Relaxed crystal structures

La5Pb3Sb (P63/mcm), relaxed in r2SCAN:
{"group": "P6_3/mcm", "cell": {"a": 9.844, "c": 7.361}, "sites": [["La", "4d", "1/3", "2/3", 0], ["La", "6g", 0.2571, 0, 0.25], ["Pb", "6g", 0.6053, 0, 0.25], ["Sb", "2b", 0, 0, 0]]}

La3ZrSb5 (P63/mcm), relaxed in LDA:
{"group": "P6_3/mcm", "cell": {"a": 9.446, "c": 6.242}, "sites": [["Sb", "4d", "1/3", "2/3", 0], ["Sb", "6g", 0.2613, 0, 0.25], ["La", "6g", 0.6167, 0, 0.25], ["Zr", "2b", 0, 0, 0]]}

Ba2La3As4 (P63/mcm), relaxed in r2SCAN:
{"group": "P6_3/mcm", "cell": {"a": 9.09, "c": 7.972}, "sites": [["Ba", "4d", "1/3", "2/3", 0], ["La", "6g", 0.2445, 0, 0.25], ["As", "6g", 0.6031, 0, 0.25], ["As", "2b", 0, 0, 0]]}

La5Sb3As (P63/mcm), relaxed in LDA:
{"group": "P6_3/mcm", "cell": {"a": 9.481, "c": 6.638}, "sites": [["La", "4d", "1/3", "2/3", 0], ["La", "6g", 0.2553, 0, 0.25], ["Sb", "6g", 0.6097, 0, 0.25], ["As", "2b", 0, 0, 0]]}

La5AsTe3 (P63/mcm), relaxed in r2SCAN:
{"group": "P6_3/mcm", "cell": {"a": 9.583, "c": 6.904}, "sites": [["La", "4d", "1/3", "2/3", 0], ["La", "6g", 0.2534, 0, 0.25], ["Te", "6g", 0.607, 0, 0.25], ["As", "2b", 0, 0, 0]]}

La5As3Te (P63/mcm), relaxed in r2SCAN:
{"group": "P6_3/mcm", "cell": {"a": 9.27, "c": 6.985}, "sites": [["La", "4d", "1/3", "2/3", 0], ["La", "6g", 0.2786, 0, 0.25], ["As", "6g", 0.6135, 0, 0.25], ["Te", "2b", 0, 0, 0]]}
